Relaxed crystal structures

Fe3Ge (Pm-3m), relaxed in PBEsol:
{"group": "Pm-3m", "cell": {"a": 3.583}, "sites": [["Ge", "1a", 0, 0, 0], ["Fe", "3c", 0, 0.5, 0.5]]}

Co3Pd (Pm-3m), relaxed in r2SCAN:
{"group": "Pm-3m", "cell": {"a": 3.635}, "sites": [["Pd", "1a", 0, 0, 0], ["Co", "3c", 0, 0.5, 0.5]]}
